Relaxed structures: Ta2NbIn2S6

One point defect at a time was put into Ta2NbIn2S6: In vacancy; Ta-on-In antisite; S interstitial. The perfect cell has 33 atoms. Its lattice was held, and the atoms relaxed.

Ta2NbIn2S6 (C2), relaxed in r2SCAN:
{"group": "C2", "cell": {"a": 10.056, "b": 5.808, "c": 9.1, "beta": 111.61}, "sites": [["In", "4c", 0.1416, 0, 0.4255], ["Nb", "2a", 0, 0, 0], ["S", "4c", 0.0607, 0.6622, 0.1832], ["S", "4c", 0.1077, 0.1694, 0.8168], ["S", "4c", 0.2301, 0.1684, 0.1832], ["Ta", "4c", 0.1668, 0.5, 0.0005]]}

A neutral In vacancy in Ta2NbIn2S6 (C2), 33-atom cell, relaxed in PBEsol:
32
Lattice="0 -3.3156 7.8641 0 9.9477 0.0004 -8.6139 4.9738 0.0002" pbc="T T T"
Nb -0.002 0.001 0.01
Ta -5.74 3.322 0.006
Nb -2.869 4.976 0
Ta -2.868 8.285 0.011
Nb -5.741 9.945 0.006
S -0.959 1.664 1.554
S -3.831 3.304 1.552
S -6.693 4.976 1.555
S -0.945 4.975 1.552
S -3.836 6.639 1.556
S -6.712 8.275 1.551
S -0.958 8.286 1.559
S -3.811 9.947 1.555
S -6.708 11.622 1.552
In -2.671 1.608 3.934
In -2.876 4.974 3.935
In -5.892 6.481 3.941
In -0.056 6.83 3.929
In -5.743 9.945 3.934
S -0.958 -1.648 6.311
S -3.827 -0.01 6.313
S -6.693 1.664 6.316
S -0.945 1.656 6.308
S -3.831 3.324 6.313
S -6.709 4.968 6.313
S -0.961 4.97 6.316
S -3.821 6.629 6.317
S -6.707 8.295 6.319
Ta -2.865 -1.66 7.859
Ta -0.006 0 7.86
Ta -5.738 3.318 7.86
Ta -0.009 3.318 7.86

A neutral In vacancy in Ta2NbIn2S6 (C2), 33-atom cell, relaxed in r2SCAN (doubtful: the cells may differ in a second way, such as a distortion that only some of them made, so their differences needn't come from the stated change):
32
Lattice="0 -3.352 8.4603 0 10.0561 0.0001 -8.7124 5.0281 0" pbc="T T T"
Nb -0.012 0.007 0.016
Ta -2.889 1.668 0.006
Ta -5.808 3.351 0.034
Nb -2.892 5.035 0.015
Ta -5.809 6.722 0.006
Ta -0.014 6.694 0.006
Ta -2.905 8.38 0.031
Nb -5.808 10.043 0.02
S -0.963 1.69 1.567
S -3.874 3.345 1.563
S -6.772 5.029 1.565
S -0.956 5.018 1.565
S -3.875 6.714 1.567
S -6.793 8.372 1.567
S -0.975 8.376 1.57
S -3.86 10.054 1.57
S -6.784 11.739 1.566
In -2.846 1.685 3.688
In -5.836 6.646 3.687
In -0.031 6.754 3.687
In -2.902 5.03 4.865
In -5.807 10.054 4.858
S -0.971 -1.666 6.918
S -3.869 -0.011 6.934
S -6.769 1.684 6.936
S -0.957 1.674 6.917
S -3.881 3.357 6.927
S -6.783 5.022 6.918
S -0.968 5.019 6.929
S -3.865 6.709 6.929
S -6.787 8.382 6.936
Ta 0 0.001 8.454

A neutral Ta-on-In antisite in Ta2NbIn2S6 (C2), 33-atom cell, relaxed in PBEsol:
33
Lattice="0 -3.3156 7.8641 0 9.9477 0.0004 -8.6139 4.9738 0.0002" pbc="T T T"
Nb -2.86 4.971 0.032
Ta -5.741 6.633 0.027
Ta -0.005 6.65 0.018
Ta -2.879 11.593 0.026
Ta -5.75 13.249 0.031
Ta -8.606 8.298 0.052
S -0.941 1.634 1.603
S -3.835 3.289 1.591
S -6.732 4.961 1.596
S -0.935 5.002 1.605
S -3.833 6.654 1.574
S -6.701 8.274 1.579
S -0.984 8.326 1.57
S -3.822 9.927 1.55
S -6.712 11.614 1.564
Ta -0.013 -0.036 3.072
In -5.723 9.933 3.803
In -2.877 4.964 3.865
In -2.727 1.427 4.148
In -5.997 6.612 4.14
In -8.405 11.896 4.114
S -0.975 -1.581 6.328
S -3.835 -0.028 6.344
S -0.908 1.646 6.339
S -6.658 1.659 6.333
S -3.843 3.309 6.302
S -6.75 4.929 6.319
S -0.962 4.97 6.284
S -3.825 6.648 6.287
S -6.727 8.315 6.322
Ta -2.886 4.983 7.842
Nb -0.007 6.642 7.846
Nb -5.755 6.622 7.861

A neutral S interstitial in Ta2NbIn2S6 (C2), 33-atom cell, relaxed in PBEsol:
34
Lattice="0 -3.3156 7.8641 0 9.9477 0.0004 -8.6139 4.9738 0.0002" pbc="T T T"
S -1.025 1.676 1.519
S -3.914 3.312 1.536
S -6.78 4.975 1.519
S -1.013 4.955 1.526
S -3.904 6.649 1.517
S -6.784 8.278 1.503
S -1.064 8.291 1.538
S -3.88 9.935 1.528
S -6.78 11.619 1.496
In -0.101 0.002 3.892
In -2.756 1.769 3.939
In -2.766 4.848 3.877
In -5.525 5.999 3.903
In -0.113 6.63 3.899
In -5.542 10.622 3.879
S -6.88 8.306 4.163
S -1.055 -1.65 6.278
S -3.905 -0.014 6.285
S -6.779 1.665 6.288
S -1.007 1.669 6.291
S -3.919 3.32 6.271
S -6.782 4.954 6.286
S -1.025 4.958 6.286
S -3.881 6.645 6.279
S -6.795 8.299 6.364
Ta -0.076 -0.003 7.83
Nb -2.95 1.66 7.835
Ta -5.819 3.312 7.831
Ta -2.952 4.972 7.823
Nb -5.802 6.611 7.834
Nb -0.091 6.632 7.836
Ta -2.953 8.292 7.845
Ta -5.808 9.976 7.842
Ta -0.109 3.321 7.854

A neutral S interstitial in Ta2NbIn2S6 (C2), 33-atom cell, relaxed in r2SCAN:
34
Lattice="0 -3.352 8.4603 0 10.0561 0.0001 -8.7124 5.0281 0" pbc="T T T"
S -6.851 11.765 1.442
S -1.051 1.709 1.506
S -3.952 3.341 1.51
S -6.832 5.037 1.512
S -0.997 5.025 1.505
S -3.94 6.729 1.52
S -6.845 8.374 1.534
S -1.066 8.38 1.522
S -3.916 10.06 1.514
In -0.152 0.041 3.586
In -2.831 4.888 3.588
In -5.67 10.673 3.822
In -5.635 5.949 4.517
In -2.842 1.802 4.813
In -0.144 6.688 4.775
S -6.962 8.335 4.839
S -1.055 -1.648 6.869
S -3.941 -0.008 6.856
S -6.83 1.698 6.857
S -0.995 1.685 6.881
S -3.96 3.38 6.867
S -6.851 5.005 6.882
S -1.051 5.016 6.864
S -3.923 6.708 6.855
S -6.863 8.393 6.93
Ta -0.052 -0.004 8.425
Ta -5.863 0.054 8.407
Nb -2.969 1.687 8.419
Ta -5.88 3.36 8.434
Ta -0.111 3.376 8.431
Ta -2.979 5.037 8.413
Nb -5.852 6.672 8.418
Nb -0.072 6.712 8.418
Ta -2.982 8.381 8.418
